Relaxed structures: P63/mmc Ru(10-10) on C2/c CaAl4O7(100)

4 cells of Ru(10-10) on 1 of CaAl4O7(100), with [1-210] along [001]; the film is strained by +3.8% and +0.8% in the plane and −1.1% along its normal. The learned potential PET-MAD placed the film on the substrate, for up to three pairs of terminations. DFT then relaxed up to 6 Å on each side of the interface, with the rest of the substrate held and the rest of the film rigid, and the same atoms of each slab alone.

The interface (Al24Ca6O42Ru40), relaxed in r2SCAN+rVV10:
112
Lattice="5.441 0 0 0 8.8619 0 0 0 43.2" pbc="T T F"
O 3.194 8.642 7.163
Ca 4.058 6.538 7.577
O 4.976 2.255 8.048
O 3.003 4.479 7.983
Al 4.218 0.773 8.234
O 0.117 5.064 8.214
Al 1.886 8.493 8.424
Al 4.449 3.763 8.635
Al 1.705 5.212 8.84
O 2.229 6.866 8.851
O 0.091 8.486 8.882
O 2.783 0.875 9.32
O 4.25 3.864 10.475
O 1.527 4.707 10.527
Al 0.106 8.076 10.77
Al 2.832 0.796 11.056
O 4.891 6.548 11.273
Al 5.406 4.893 11.381
O 4.463 0.391 11.49
Al 2.738 3.845 11.453
O 1.686 8.389 11.457
O 2.262 2.237 11.773
Ca 0.402 1.705 12.908
O 0.402 4.14 12.908
O 3.123 4.722 12.908
Ca 3.123 7.157 12.908
O 1.822 0.466 14.319
O 4.542 8.396 14.319
O 4.116 2.263 14.368
Al 3.604 3.909 14.385
Al 0.884 4.953 14.385
O 1.395 6.599 14.368
Al 3.436 0.766 14.914
Al 0.715 8.095 14.914
O 2.036 3.926 15.277
O 4.756 4.936 15.277
O 3.329 0.505 16.682
O 0.608 8.357 16.682
Al 1.929 3.664 17.045
Al 4.649 5.197 17.045
Al 1.76 0.522 17.573
O 1.249 2.168 17.591
O 3.543 3.965 17.639
O 0.822 4.897 17.639
O 3.97 6.694 17.591
Al 4.481 8.34 17.573
O 4.962 0.291 19.051
Ca 4.962 2.726 19.051
Ca 2.242 6.136 19.051
O 2.242 8.571 19.051
O 3.175 2.155 20.406
O 3.689 4.873 20.372
Al 2.68 0.518 20.54
O 0.961 3.986 20.508
O 0.471 6.716 20.466
Al 5.402 8.357 20.544
Al 2.607 3.66 21.015
Al 5.258 5.224 21.013
O 1.17 0.364 21.507
O 3.874 8.477 21.499
O 2.608 3.865 22.784
O 5.246 5.046 22.794
Al 0.837 0.767 23.248
O 0.156 2.299 23.227
Al 3.584 8.149 23.247
Al 0.937 3.76 23.358
O 3.073 6.503 23.39
Al 3.694 4.923 23.82
O 2.299 0.183 24.018
O 5.122 8.507 23.971
Ca 1.033 6.746 24.259
O 1.144 4.546 24.889
Ru 5.047 4.542 26.231
Ru 5.131 0.047 26.308
Ru 2.412 0.143 26.298
Ru 2.519 4.493 26.308
Ru 1.043 2.281 27.007
Ru 3.8 2.369 26.992
Ru 3.777 6.686 27
Ru 1.073 6.764 27.093
Ru 1.062 0.107 28.479
Ru 3.782 0.1 28.475
Ru 1.071 4.524 28.565
Ru 3.801 4.537 28.581
Ru 2.423 2.308 29.241
Ru 5.147 2.306 29.246
Ru 5.14 6.745 29.264
Ru 2.432 6.756 29.266
Ru 2.425 4.523 30.845
Ru 2.43 0.099 30.852
Ru 5.144 0.103 30.851
Ru 5.159 4.523 30.854
Ru 1.068 2.314 31.567
Ru 3.789 2.314 31.567
Ru 1.068 6.745 31.567
Ru 3.789 6.745 31.567
Ru 1.066 0.096 33.156
Ru 3.786 0.096 33.156
Ru 1.066 4.527 33.156
Ru 3.786 4.527 33.156
Ru 2.425 2.314 33.906
Ru 5.146 2.314 33.906
Ru 2.425 6.746 33.906
Ru 5.146 6.746 33.906
Ru 2.428 0.096 35.422
Ru 5.149 0.096 35.422
Ru 2.428 4.527 35.422
Ru 5.149 4.527 35.422
Ru 1.067 2.31 36.042
Ru 3.787 2.31 36.042
Ru 1.067 6.741 36.042
Ru 3.787 6.741 36.042

The strained slab of P63/mmc Ru(10-10) alone (Ru40), relaxed in r2SCAN+rVV10:
40
Lattice="5.441 0 0 0 8.8619 0 0 0 23.04" pbc="T T F"
Ru 2.434 0.144 6.682
Ru 5.155 0.144 6.682
Ru 2.434 4.575 6.682
Ru 5.155 4.575 6.682
Ru 1.075 2.359 7.304
Ru 3.795 2.359 7.304
Ru 1.075 6.79 7.304
Ru 3.795 6.79 7.304
Ru 1.075 0.144 8.847
Ru 3.795 0.144 8.847
Ru 1.075 4.575 8.847
Ru 3.795 4.575 8.847
Ru 2.435 2.36 9.565
Ru 5.155 2.36 9.565
Ru 2.435 6.79 9.565
Ru 5.155 6.79 9.565
Ru 2.435 0.144 11.164
Ru 5.155 0.144 11.164
Ru 2.435 4.575 11.164
Ru 5.155 4.575 11.164
Ru 1.075 2.36 11.881
Ru 3.796 2.36 11.881
Ru 1.075 6.79 11.881
Ru 3.796 6.79 11.881
Ru 1.073 0.142 13.469
Ru 3.793 0.142 13.469
Ru 1.073 4.573 13.469
Ru 3.793 4.573 13.469
Ru 2.432 2.36 14.22
Ru 5.153 2.36 14.22
Ru 2.432 6.791 14.22
Ru 5.153 6.791 14.22
Ru 2.435 0.141 15.735
Ru 5.155 0.141 15.735
Ru 2.435 4.572 15.735
Ru 5.155 4.572 15.735
Ru 1.074 2.356 16.355
Ru 3.794 2.356 16.355
Ru 1.074 6.787 16.355
Ru 3.794 6.787 16.355
